Relaxed structures: WSSe on GeSe

In the stack, the two sheets are strained by up to about 3% to share a cell.

The stack (Ge24S23Se47W23), relaxed in r2SCAN+rVV10:
117
Lattice="11.7802 0 0 2.4176 17.6998 0 0 0 23.2157" pbc="T T F"
Ge 5.511 2.766 6.99
Ge 11.4 2.761 6.99
Ge 2 5.709 6.996
Ge 7.888 5.71 6.997
Ge 4.359 8.662 6.993
Ge 10.25 8.662 6.983
Ge 6.72 11.613 6.996
Ge 12.611 11.61 6.997
Ge 3.206 14.558 6.995
Ge 9.098 14.562 6.985
Ge 5.569 17.512 6.995
Ge 11.458 17.51 6.996
Se 5.68 0.198 7.12
Se 11.569 0.192 7.129
Se 2.159 3.144 7.126
Se 8.046 3.144 7.103
Se 4.525 6.097 7.12
Se 10.415 6.092 7.133
Se 6.888 9.045 7.109
Se 12.781 9.044 7.119
Se 3.364 11.994 7.124
Se 9.254 11.994 7.129
Se 5.735 14.944 7.121
Se 11.625 14.943 7.109
Se 10.999 3.131 9.45
Se 9.846 9.035 9.441
Se 8.693 14.944 9.446
Se 2.743 0.19 9.466
Se 8.63 0.185 9.47
Se 5.111 3.148 9.461
Se 1.592 6.084 9.465
Se 7.472 6.093 9.471
Se 3.951 9.043 9.468
Se 6.312 11.995 9.469
Se 12.209 11.98 9.468
Se 2.796 14.935 9.462
Ge 2.565 2.763 9.589
Ge 8.454 2.766 9.566
Ge 4.938 5.715 9.588
Ge 10.84 5.707 9.593
Ge 1.413 8.655 9.583
Ge 7.307 8.671 9.571
Ge 3.772 11.615 9.591
Ge 9.666 11.61 9.589
Ge 6.155 14.569 9.583
Ge 12.041 14.554 9.573
Ge 2.626 17.51 9.592
Ge 8.511 17.513 9.584
Se 10.285 0.683 12.981
Se 1.677 1.45 12.983
Se 4.856 2.211 12.985
Se 8.037 2.988 12.993
Se 11.216 3.766 12.99
Se 2.615 4.528 12.978
Se 5.795 5.294 12.986
Se 8.973 6.069 12.983
Se 12.145 6.84 12.985
Se 3.542 7.603 12.978
Se 6.722 8.371 12.992
Se 9.901 9.147 12.994
Se 13.08 9.92 12.982
Se 4.482 10.684 12.983
Se 7.662 11.451 12.982
Se 10.834 12.225 12.988
Se 2.232 12.993 12.978
Se 5.407 13.759 12.986
Se 8.587 14.529 12.991
Se 11.767 15.307 12.989
Se 3.167 16.075 12.985
Se 6.348 16.837 12.979
Se 9.525 17.608 12.99
W 0.307 0.175 14.689
W 3.485 0.939 14.686
W 6.662 1.711 14.689
W 9.846 2.484 14.69
W 1.244 3.254 14.686
W 4.418 4.018 14.685
W 7.601 4.792 14.69
W 10.774 5.564 14.691
W 2.173 6.329 14.685
W 5.347 7.097 14.687
W 8.53 7.867 14.692
W 11.709 8.641 14.689
W 3.106 9.408 14.683
W 6.287 10.179 14.687
W 9.462 10.948 14.692
W 12.642 11.719 14.687
W 4.036 12.484 14.686
W 7.215 13.252 14.688
W 10.395 14.027 14.69
W 13.575 14.795 14.686
W 4.973 15.564 14.686
W 8.148 16.332 14.69
W 11.331 17.107 14.691
S 10.284 0.682 16.219
S 1.682 1.449 16.218
S 4.857 2.216 16.219
S 8.037 2.988 16.218
S 11.218 3.76 16.219
S 2.615 4.527 16.216
S 5.791 5.295 16.216
S 8.969 6.066 16.224
S 12.149 6.838 16.219
S 3.543 7.605 16.215
S 6.723 8.374 16.217
S 9.903 9.144 16.222
S 13.083 9.915 16.217
S 4.479 10.683 16.216
S 7.657 11.453 16.221
S 10.837 12.224 16.22
S 2.232 12.992 16.217
S 5.409 13.76 16.217
S 8.588 14.529 16.221
S 11.77 15.302 16.219
S 3.166 16.069 16.217
S 6.343 16.838 16.218
S 9.522 17.61 16.219
